Relaxed structures from a DFT study of these cases, among others:
- the reaction Al(C2H5)2* + F* + C2H6(g) → Al(C2H5)3* + HF(g) at a top Al atom (originally bonded to 5 F) on amorphous AlF3
- the reaction Al(C2H5)3* → Al vacancy + Al(C2H5)3(g) at a top Al atom (originally bonded to 5 F) on amorphous AlF3
- the reaction Al* + 3 F* → Al vacancy + AlF3(g) at a top Al atom (originally bonded to 5 F) on amorphous AlF3
- the reaction Al* + 3 F* + 3 C2H6(g) → Al vacancy + Al(C2H5)3(g) + 3 HF(g) at a top Al atom (originally bonded to 5 F) on amorphous AlF3
- gaseous Al(C2H5)3
- the reaction Al(C2H5)2* + F* + Zn(C2H5)2(g) → Al(C2H5)3* + ZnF(C2H5)(g) at a top Al atom (originally bonded to 5 F) on amorphous AlF3
- the reaction Al* + 3 F* + 3 Zn(C2H5)2(g) → Al vacancy + Al(C2H5)3(g) + 3 ZnF(C2H5)(g) at a top Al atom (originally bonded to 5 F) on amorphous AlF3
- a top Al atom (originally bonded to 5 F) carrying 2 C2H5 (the surface has 2 F fewer) on amorphous AlF3

They can include metastable forms and reference structures, such as a clean host or a free molecule. Learned potentials proposed many of the starting structures, and made any amorphous part.

A slab (Al26C6F75H15), relaxed in r2SCAN+rVV10 with the first 46 atoms held:
122
Lattice="11.8 0 0 0 11.8 0 0 0 30" pbc="T T F"
F 4.232 4.825 6
F 7.532 1.779 6.13
F 10.342 5.325 6.443
F 2.016 9.974 6.829
F 7.903 9.888 6.899
Al 4.697 4.267 7.444
F 6.122 3.341 7.53
Al 11.364 5.458 7.707
F 3.71 11.646 7.723
Al 7.35 1.844 7.753
F 1.009 4.67 7.779
F 11.747 7.155 7.963
F 8.115 0.281 8.149
F 3.412 3.431 8.271
Al 2.283 10.611 8.316
F 5.844 1.202 8.478
F 8.47 3.032 8.482
Al 7.776 10.323 8.475
F 5.192 5.487 8.572
F 8.336 5.902 8.649
F 10.634 9.55 8.709
F 6.002 10.549 8.81
F 1.229 0.101 8.916
F 10.462 4.67 9.047
F 7.917 8.578 9.028
F 1.334 9.37 9.172
Al 4.735 11.797 9.189
F 10.519 0.716 9.45
Al 11.653 8.364 9.37
F 3.644 1.397 9.634
Al 8.75 4.389 9.651
F 3.485 10.546 9.693
F 10.215 7.314 9.765
F 1.349 2.265 10.023
F 6.98 4.283 10.031
F 1.316 7.132 9.981
Al 8.42 7.184 9.966
Al 3.026 3.008 10.056
Al 0.193 0.911 10.197
F 8.186 10.702 10.195
F 4.612 3.821 10.345
F 2.213 4.594 10.252
F 6.625 6.798 10.317
F 7.722 1.379 10.414
Al 5.566 5.362 10.387
F 4.015 6.357 10.532
F 5.329 0.212 10.866
F 8.834 5.684 10.903
F 9.301 3.331 10.993
Al 2.285 6.212 11.125
F 11.512 8.996 11.092
F 0.58 11.417 11.338
Al 8.431 0.187 11.362
F 11.239 1.9 11.507
F 8.603 8.169 11.474
F 3.244 2.498 11.796
F 9.958 11.111 11.769
F 0.718 5.839 11.938
F 5.227 9.802 12.027
F 5.861 5.092 12.176
F 2.46 7.536 12.325
F 3.077 5.122 12.413
Al 11.43 10.198 12.403
Al 10.036 2.76 12.545
F 7.1 11.576 12.473
F 3.431 11.734 12.526
F 8.995 1.34 12.577
F 5.311 7.369 12.644
Al 5.279 11.508 12.581
F 10.99 4.234 12.675
F 10.204 6.71 12.849
F 1.371 1.803 13.064
F 7.69 6.525 13.119
F 1.13 9.491 13.078
Al 3.169 1.56 13.318
Al 8.866 7.951 13.263
F 10.189 9.237 13.272
F 4.987 1.335 13.415
Al 11.568 5.733 13.447
F 7.316 9.006 13.407
Al 5.496 8.896 13.586
F 8.86 3.513 13.678
Al 6.089 6.123 13.714
F 11.644 11.432 13.787
F 3.736 8.887 13.945
F 10.938 2.087 13.993
Al 2.05 8.218 14.033
Al 2.969 4.936 14.103
F 0.509 7.199 14.059
F 1.233 4.713 14.168
F 5.466 10.636 14.174
F 3.236 3.173 14.269
F 4.681 5.198 14.36
Al 0.556 1.07 14.482
H 6.858 4.431 14.491
F 2.415 0.717 14.723
H 10.027 5.79 14.748
F 2.779 6.573 14.697
F 5.839 7.592 14.839
H 8.032 0.911 14.917
F 8.994 7.694 14.927
H 11.135 4.286 14.991
H 7.637 5.966 15.254
C 7.161 4.992 15.393
C 10.494 5.057 15.421
Al 8.852 3.896 15.487
F 1.75 8.88 15.531
H 6.711 1.7 15.761
C 7.702 1.255 15.901
F 0.344 1.357 16.088
H 7.564 0.364 16.52
C 8.704 2.247 16.518
H 0.189 6.292 16.481
H 9.682 1.768 16.63
C 6.247 4.879 16.61
H 5.774 3.896 16.652
H 5.464 5.638 16.655
C 11.081 5.713 16.669
H 10.358 6.403 17.103
H 11.316 4.956 17.419
H 8.388 2.49 17.54
H 6.833 4.98 17.526

A slab (Al26C6F75H15), relaxed in r2SCAN+rVV10 with the first 46 atoms held:
122
Lattice="11.8 0 0 0 11.8 0 0 0 30" pbc="T T F"
F 4.232 4.825 6
F 7.532 1.779 6.13
F 10.342 5.325 6.443
F 2.016 9.974 6.829
F 7.903 9.888 6.899
Al 4.697 4.267 7.444
F 6.122 3.341 7.53
Al 11.364 5.458 7.707
F 3.71 11.646 7.723
Al 7.35 1.844 7.753
F 1.009 4.67 7.779
F 11.747 7.155 7.963
F 8.115 0.281 8.149
F 3.412 3.431 8.271
Al 2.283 10.611 8.316
F 5.844 1.202 8.478
F 8.47 3.032 8.482
Al 7.776 10.323 8.475
F 5.192 5.487 8.572
F 8.336 5.902 8.649
F 10.634 9.55 8.709
F 6.002 10.549 8.81
F 1.229 0.101 8.916
F 10.462 4.67 9.047
F 7.917 8.578 9.028
F 1.334 9.37 9.172
Al 4.735 11.797 9.189
F 10.519 0.716 9.45
Al 11.653 8.364 9.37
F 3.644 1.397 9.634
Al 8.75 4.389 9.651
F 3.485 10.546 9.693
F 10.215 7.314 9.765
F 1.349 2.265 10.023
F 6.98 4.283 10.031
F 1.316 7.132 9.981
Al 8.42 7.184 9.966
Al 3.026 3.008 10.056
Al 0.193 0.911 10.197
F 8.186 10.702 10.195
F 4.612 3.821 10.345
F 2.213 4.594 10.252
F 6.625 6.798 10.317
F 7.722 1.379 10.414
Al 5.566 5.362 10.387
F 4.015 6.357 10.532
F 5.328 0.212 10.866
F 8.834 5.683 10.903
F 9.299 3.328 10.99
Al 2.284 6.212 11.125
F 11.512 8.996 11.092
F 0.581 11.418 11.338
Al 8.431 0.188 11.364
F 11.238 1.901 11.505
F 8.601 8.167 11.474
F 3.248 2.498 11.796
F 9.959 11.112 11.766
F 0.718 5.839 11.939
F 5.226 9.8 12.025
F 5.862 5.092 12.176
F 2.459 7.537 12.324
F 3.078 5.123 12.413
Al 11.43 10.2 12.403
Al 10.034 2.759 12.542
F 7.098 11.576 12.474
F 3.431 11.733 12.527
F 8.996 1.337 12.583
F 5.312 7.368 12.641
Al 5.278 11.506 12.58
F 10.983 4.238 12.671
F 10.207 6.717 12.844
F 1.375 1.798 13.058
F 7.692 6.521 13.125
F 1.129 9.493 13.079
Al 3.17 1.56 13.318
Al 8.867 7.951 13.264
F 10.187 9.241 13.271
F 4.989 1.332 13.419
Al 11.565 5.733 13.448
F 7.314 9.004 13.407
Al 5.495 8.895 13.584
F 8.853 3.51 13.671
Al 6.088 6.123 13.712
F 11.644 11.435 13.786
F 3.736 8.886 13.944
F 10.947 2.097 13.984
Al 2.048 8.218 14.033
Al 2.968 4.937 14.102
F 0.508 7.199 14.058
F 1.232 4.712 14.166
F 5.465 10.634 14.172
F 3.237 3.174 14.268
F 4.681 5.2 14.359
Al 0.558 1.074 14.48
H 6.862 4.442 14.485
F 2.415 0.72 14.724
H 10.007 5.756 14.713
F 2.778 6.573 14.697
F 5.838 7.589 14.838
F 8.995 7.697 14.928
H 11.145 4.285 15.009
H 7.625 5.967 15.277
C 7.163 4.984 15.4
C 10.487 5.056 15.412
Al 8.849 3.882 15.48
F 1.75 8.882 15.531
H 9.261 1.433 16.005
F 0.338 1.364 16.085
H 0.141 6.343 16.469
C 8.777 2.252 16.551
H 5.745 3.87 16.605
C 6.236 4.844 16.605
H 7.731 1.941 16.666
H 5.466 5.615 16.668
C 11.035 5.759 16.651
H 10.292 6.454 17.043
H 11.256 5.031 17.432
H 6.813 4.901 17.53
H 10.502 2.576 17.847
C 9.433 2.378 17.937
H 9.327 1.465 18.527
H 8.996 3.191 18.525

A slab (Al26C6F75H15), relaxed in r2SCAN+rVV10 with the first 46 atoms held:
122
Lattice="11.8 0 0 0 11.8 0 0 0 30" pbc="T T F"
F 4.232 4.825 6
F 7.532 1.779 6.13
F 10.342 5.325 6.443
F 2.016 9.974 6.829
F 7.903 9.888 6.899
Al 4.697 4.267 7.444
F 6.122 3.341 7.53
Al 11.364 5.458 7.707
F 3.71 11.646 7.723
Al 7.35 1.844 7.753
F 1.009 4.67 7.779
F 11.747 7.155 7.963
F 8.115 0.281 8.149
F 3.412 3.431 8.271
Al 2.283 10.611 8.316
F 5.844 1.202 8.478
F 8.47 3.032 8.482
Al 7.776 10.323 8.475
F 5.192 5.487 8.572
F 8.336 5.902 8.649
F 10.634 9.55 8.709
F 6.002 10.549 8.81
F 1.229 0.101 8.916
F 10.462 4.67 9.047
F 7.917 8.578 9.028
F 1.334 9.37 9.172
Al 4.735 11.797 9.189
F 10.519 0.716 9.45
Al 11.653 8.364 9.37
F 3.644 1.397 9.634
Al 8.75 4.389 9.651
F 3.485 10.546 9.693
F 10.215 7.314 9.765
F 1.349 2.265 10.023
F 6.98 4.283 10.031
F 1.316 7.132 9.981
Al 8.42 7.184 9.966
Al 3.026 3.008 10.056
Al 0.193 0.911 10.197
F 8.186 10.702 10.195
F 4.612 3.821 10.345
F 2.213 4.594 10.252
F 6.625 6.798 10.317
F 7.722 1.379 10.414
Al 5.566 5.362 10.387
F 4.015 6.357 10.532
F 5.316 0.203 10.872
F 8.841 5.683 10.899
F 9.309 3.337 11.001
Al 2.295 6.214 11.112
F 11.509 8.99 11.093
F 0.56 11.417 11.341
Al 8.412 0.18 11.37
F 11.238 1.91 11.506
F 8.63 8.187 11.459
F 3.224 2.499 11.798
F 9.939 11.103 11.782
F 0.691 5.819 11.873
F 5.205 9.786 12.034
F 5.835 5.082 12.175
F 2.428 7.53 12.323
F 3.04 5.125 12.418
Al 11.411 10.19 12.406
Al 10.034 2.745 12.543
F 7.077 11.581 12.477
F 3.403 11.729 12.526
F 8.984 1.333 12.583
Al 5.251 11.492 12.586
F 5.264 7.336 12.695
F 10.971 4.227 12.758
F 10.169 6.666 12.878
F 7.647 6.587 13.034
F 1.344 1.778 13.06
F 1.122 9.501 13.072
Al 3.142 1.557 13.319
Al 8.825 7.95 13.261
F 10.183 9.213 13.275
F 4.955 1.329 13.419
Al 11.586 5.76 13.369
F 7.305 9.032 13.395
Al 5.481 8.875 13.598
F 8.839 3.497 13.668
Al 6.104 6.082 13.765
F 11.619 11.419 13.794
F 3.708 8.897 13.95
F 10.914 2.073 14.001
F 0.477 7.214 14.03
Al 2.034 8.23 14.034
Al 2.933 4.948 14.109
F 1.173 4.755 14.159
F 5.442 10.632 14.176
F 3.159 3.175 14.268
F 4.621 5.184 14.405
Al 0.537 1.053 14.489
F 2.389 0.714 14.731
F 2.73 6.588 14.699
H 6.927 4.044 14.786
H 7.286 1.206 14.868
H 10.295 5.728 14.872
F 5.841 7.635 14.868
F 8.96 7.661 14.919
H 8.037 5.553 15.003
C 7.088 5.042 15.215
Al 8.857 3.807 15.454
H 11.312 4.325 15.478
F 1.701 8.891 15.527
C 10.446 4.963 15.666
C 7.205 1.449 15.931
F 0.299 1.334 16.094
H 6.302 2.055 16.054
H 9.333 1.526 16.354
C 8.457 2.18 16.438
H 7.03 0.509 16.46
H 5.552 4.918 16.743
C 6.592 5.23 16.65
H 6.646 6.283 16.923
C 10.637 5.748 16.969
H 11.536 6.367 16.958
H 9.792 6.414 17.145
H 7.154 4.665 17.403
H 8.365 2.382 17.511
H 10.714 5.06 17.813

A slab (Al26C6F75H15), relaxed in r2SCAN+rVV10 with the first 46 atoms held:
122
Lattice="11.8 0 0 0 11.8 0 0 0 30" pbc="T T F"
F 4.232 4.825 6
F 7.532 1.779 6.13
F 10.342 5.325 6.443
F 2.016 9.974 6.829
F 7.903 9.888 6.899
Al 4.697 4.267 7.444
F 6.122 3.341 7.53
Al 11.364 5.458 7.707
F 3.71 11.646 7.723
Al 7.35 1.844 7.753
F 1.009 4.67 7.779
F 11.747 7.155 7.963
F 8.115 0.281 8.149
F 3.412 3.431 8.271
Al 2.283 10.611 8.316
F 5.844 1.202 8.478
F 8.47 3.032 8.482
Al 7.776 10.323 8.475
F 5.192 5.487 8.572
F 8.336 5.902 8.649
F 10.634 9.55 8.709
F 6.002 10.549 8.81
F 1.229 0.101 8.916
F 10.462 4.67 9.047
F 7.917 8.578 9.028
F 1.334 9.37 9.172
Al 4.735 11.797 9.189
F 10.519 0.716 9.45
Al 11.653 8.364 9.37
F 3.644 1.397 9.634
Al 8.75 4.389 9.651
F 3.485 10.546 9.693
F 10.215 7.314 9.765
F 1.349 2.265 10.023
F 6.98 4.283 10.031
F 1.316 7.132 9.981
Al 8.42 7.184 9.966
Al 3.026 3.008 10.056
Al 0.193 0.911 10.197
F 8.186 10.702 10.195
F 4.612 3.821 10.345
F 2.213 4.594 10.252
F 6.625 6.798 10.317
F 7.722 1.379 10.414
Al 5.566 5.362 10.387
F 4.015 6.357 10.532
F 5.316 0.211 10.876
F 9.327 3.291 10.944
F 8.841 5.671 10.905
F 11.486 9.046 11.086
Al 2.239 6.193 11.166
F 0.575 11.435 11.347
Al 8.377 0.198 11.395
F 8.61 8.207 11.437
F 11.312 1.903 11.494
F 3.224 2.499 11.798
F 9.94 11.27 11.823
F 0.666 5.77 12.02
F 5.171 9.805 12.019
F 5.885 5.072 12.177
F 2.415 7.536 12.33
Al 10.135 2.709 12.429
F 3.072 5.126 12.441
Al 11.429 10.229 12.415
F 7.071 11.607 12.504
F 3.381 11.756 12.538
F 8.877 1.532 12.614
F 5.281 7.341 12.64
Al 5.228 11.5 12.595
F 10.677 4.297 12.724
F 10.184 6.818 12.875
F 1.342 1.889 13.103
F 7.682 6.603 13.062
F 1.116 9.524 13.089
Al 8.834 8.009 13.239
F 10.145 9.333 13.243
Al 3.15 1.589 13.339
F 7.268 9.057 13.322
F 4.96 1.326 13.425
Al 11.454 5.766 13.603
Al 5.478 8.872 13.568
Al 6.121 6.098 13.699
F 11.637 11.494 13.786
F 3.727 8.868 13.943
F 10.863 2.145 13.959
Al 2.962 4.949 14.138
F 0.511 7.243 14.077
Al 2.033 8.225 14.051
F 1.217 4.697 14.228
F 5.429 10.624 14.171
F 3.249 3.18 14.282
F 4.707 5.196 14.405
Al 0.53 1.128 14.501
H 7.396 2.437 14.522
F 2.364 0.746 14.736
F 2.779 6.587 14.714
H 9.749 4.515 14.834
F 5.884 7.572 14.814
F 7.109 5.145 14.871
F 8.89 7.893 14.919
C 10.386 5.303 15.275
H 9.848 6.255 15.413
F 1.76 8.932 15.535
C 7.23 2.251 15.588
H 7.247 1.166 15.728
H 6.211 2.587 15.798
F 0.26 1.437 16.088
Al 8.315 4.924 16.244
H 9.254 2.538 16.309
H 11.661 3.89 16.337
C 8.26 2.971 16.473
C 11.132 4.823 16.524
H 0.055 5.582 16.83
H 7.317 7.062 17.023
H 10.5 4.641 17.404
H 9.773 7.541 17.412
H 8.039 2.754 17.525
C 7.957 6.336 17.538
C 9.137 7.085 18.173
H 7.33 5.901 18.329
H 9.763 6.426 18.779
H 8.795 7.891 18.826

A slab (Al26C6F75H15), relaxed in r2SCAN+rVV10 with the first 46 atoms held:
122
Lattice="11.8 0 0 0 11.8 0 0 0 30" pbc="T T F"
F 4.232 4.825 6
F 7.532 1.779 6.13
F 10.342 5.325 6.443
F 2.016 9.974 6.829
F 7.903 9.888 6.899
Al 4.697 4.267 7.444
F 6.122 3.341 7.53
Al 11.364 5.458 7.707
F 3.71 11.646 7.723
Al 7.35 1.844 7.753
F 1.009 4.67 7.779
F 11.747 7.155 7.963
F 8.115 0.281 8.149
F 3.412 3.431 8.271
Al 2.283 10.611 8.316
F 5.844 1.202 8.478
F 8.47 3.032 8.482
Al 7.776 10.323 8.475
F 5.192 5.487 8.572
F 8.336 5.902 8.649
F 10.634 9.55 8.709
F 6.002 10.549 8.81
F 1.229 0.101 8.916
F 10.462 4.67 9.047
F 7.917 8.578 9.028
F 1.334 9.37 9.172
Al 4.735 11.797 9.189
F 10.519 0.716 9.45
Al 11.653 8.364 9.37
F 3.644 1.397 9.634
Al 8.75 4.389 9.651
F 3.485 10.546 9.693
F 10.215 7.314 9.765
F 1.349 2.265 10.023
F 6.98 4.283 10.031
F 1.316 7.132 9.981
Al 8.42 7.184 9.966
Al 3.026 3.008 10.056
Al 0.193 0.911 10.197
F 8.186 10.702 10.195
F 4.612 3.821 10.345
F 2.213 4.594 10.252
F 6.625 6.798 10.317
F 7.722 1.379 10.414
Al 5.566 5.362 10.387
F 4.015 6.357 10.532
F 5.358 0.274 10.85
F 8.823 5.681 10.919
F 9.354 3.334 10.977
F 11.43 9.039 11.095
Al 2.237 6.167 11.216
F 0.541 11.433 11.337
Al 8.411 0.216 11.383
F 11.307 1.939 11.478
F 8.524 8.112 11.518
F 3.213 2.485 11.76
F 9.926 11.233 11.845
F 0.595 5.761 11.974
F 5.307 9.918 11.975
F 5.867 5.163 12.151
F 2.421 7.618 12.218
Al 11.415 10.223 12.42
Al 10.166 2.73 12.473
F 5.327 7.534 12.483
F 7.124 11.64 12.51
F 3.446 11.779 12.538
F 8.909 1.544 12.611
F 3.051 5.201 12.59
Al 5.282 11.608 12.569
F 10.552 4.325 12.939
F 10.108 6.785 13.009
F 1.139 9.579 13.012
F 1.347 1.784 13.062
Al 3.166 1.619 13.326
Al 8.821 7.976 13.285
F 10.111 9.288 13.286
F 5.019 1.395 13.379
F 7.614 6.485 13.446
F 7.322 9.032 13.432
Al 5.465 9.019 13.527
Al 11.552 5.764 13.639
Al 5.884 6.274 13.558
F 3.72 9.056 13.777
F 11.608 11.45 13.791
F 0.551 7.328 13.923
Al 2.084 8.279 13.948
F 10.919 2.112 13.964
F 1.17 4.73 14.146
F 3.295 3.159 14.155
F 5.489 10.714 14.158
F 4.879 5.203 14.426
Al 0.572 1.063 14.508
Al 2.958 4.952 14.457
F 2.904 6.759 14.528
F 2.4 0.75 14.739
F 5.715 7.672 14.74
F 8.898 7.912 15.069
H 9.646 5.465 15.152
F 1.783 9.005 15.425
C 10.681 5.665 15.47
H 7.322 5.12 15.688
H 10.894 6.72 15.716
F 0.213 1.233 16.097
F 2.896 4.727 16.106
H 11.045 3.662 16.234
C 11.186 4.698 16.544
Al 9.05 6.822 16.534
C 7.454 5.685 16.625
H 0.455 4.84 16.708
H 6.569 6.326 16.712
H 10.482 9.586 16.702
H 11.747 8.415 17.025
H 10.694 4.806 17.517
C 10.878 8.909 17.465
H 8.272 3.961 17.707
C 7.457 4.684 17.794
H 6.523 4.122 17.85
C 9.812 7.912 17.949
H 11.253 9.533 18.278
H 8.989 8.451 18.437
H 7.584 5.197 18.75
H 10.229 7.272 18.735

A slab (Al26C6F75H15), relaxed in r2SCAN+rVV10 with the first 46 atoms held:
122
Lattice="11.8 0 0 0 11.8 0 0 0 30" pbc="T T F"
F 4.232 4.825 6
F 7.532 1.779 6.13
F 10.342 5.325 6.443
F 2.016 9.974 6.829
F 7.903 9.888 6.899
Al 4.697 4.267 7.444
F 6.122 3.341 7.53
Al 11.364 5.458 7.707
F 3.71 11.646 7.723
Al 7.35 1.844 7.753
F 1.009 4.67 7.779
F 11.747 7.155 7.963
F 8.115 0.281 8.149
F 3.412 3.431 8.271
Al 2.283 10.611 8.316
F 5.844 1.202 8.478
F 8.47 3.032 8.482
Al 7.776 10.323 8.475
F 5.192 5.487 8.572
F 8.336 5.902 8.649
F 10.634 9.55 8.709
F 6.002 10.549 8.81
F 1.229 0.101 8.916
F 10.462 4.67 9.047
F 7.917 8.578 9.028
F 1.334 9.37 9.172
Al 4.735 11.797 9.189
F 10.519 0.716 9.45
Al 11.653 8.364 9.37
F 3.644 1.397 9.634
Al 8.75 4.389 9.651
F 3.485 10.546 9.693
F 10.215 7.314 9.765
F 1.349 2.265 10.023
F 6.98 4.283 10.031
F 1.316 7.132 9.981
Al 8.42 7.184 9.966
Al 3.026 3.008 10.056
Al 0.193 0.911 10.197
F 8.186 10.702 10.195
F 4.612 3.821 10.345
F 2.213 4.594 10.252
F 6.625 6.798 10.317
F 7.722 1.379 10.414
Al 5.566 5.362 10.387
F 4.015 6.357 10.532
F 5.345 0.254 10.857
F 8.832 5.681 10.916
F 9.339 3.331 10.983
F 11.428 9.034 11.095
Al 2.249 6.176 11.197
F 0.525 11.431 11.337
Al 8.389 0.207 11.39
F 11.299 1.944 11.469
F 8.574 8.145 11.492
F 3.204 2.478 11.759
F 0.561 5.775 11.906
F 9.907 11.224 11.854
F 5.264 9.882 11.984
F 5.868 5.135 12.163
F 2.396 7.614 12.225
Al 11.399 10.221 12.42
Al 10.152 2.714 12.467
F 7.097 11.631 12.509
F 3.418 11.762 12.53
F 8.894 1.533 12.615
F 2.958 5.19 12.581
F 5.284 7.467 12.551
Al 5.253 11.577 12.577
F 10.567 4.324 12.902
F 1.322 1.751 13.048
F 10.092 6.745 13.037
F 1.13 9.582 13.004
Al 3.14 1.602 13.321
F 7.613 6.568 13.251
Al 8.794 7.993 13.275
F 10.114 9.267 13.291
F 4.985 1.372 13.39
F 7.306 9.06 13.403
Al 11.547 5.785 13.514
Al 5.45 8.979 13.537
Al 5.934 6.21 13.633
F 3.701 9.023 13.825
F 11.582 11.448 13.79
F 0.488 7.328 13.895
F 10.904 2.124 13.961
Al 2.051 8.287 13.956
F 3.211 3.153 14.142
F 1.063 4.764 14.138
F 5.462 10.689 14.158
Al 2.895 4.953 14.446
F 4.737 5.216 14.369
Al 0.553 1.054 14.513
F 2.796 6.752 14.553
F 2.377 0.738 14.738
H 7.316 5.006 14.806
H 10.094 5.17 14.791
F 5.758 7.67 14.769
F 8.849 7.826 15.035
F 1.689 9.009 15.418
H 11.171 6.492 15.544
C 10.547 5.603 15.693
C 7.264 5.331 15.871
H 6.368 5.94 16.03
F 0.19 1.238 16.096
F 2.798 4.693 16.087
H 0.348 4.204 16.328
Al 8.847 6.473 16.331
H 7.921 3.354 16.544
H 6.164 3.524 16.483
C 11.161 4.556 16.625
H 10.51 3.685 16.71
C 7.095 4.051 16.704
H 7.409 9 17.378
H 11.268 4.974 17.627
H 7.081 4.293 17.768
C 8.792 7.43 18.029
H 9.674 8.077 18.108
H 6.615 7.648 18.17
C 7.514 8.271 18.186
H 8.877 6.733 18.871
H 7.496 8.832 19.124
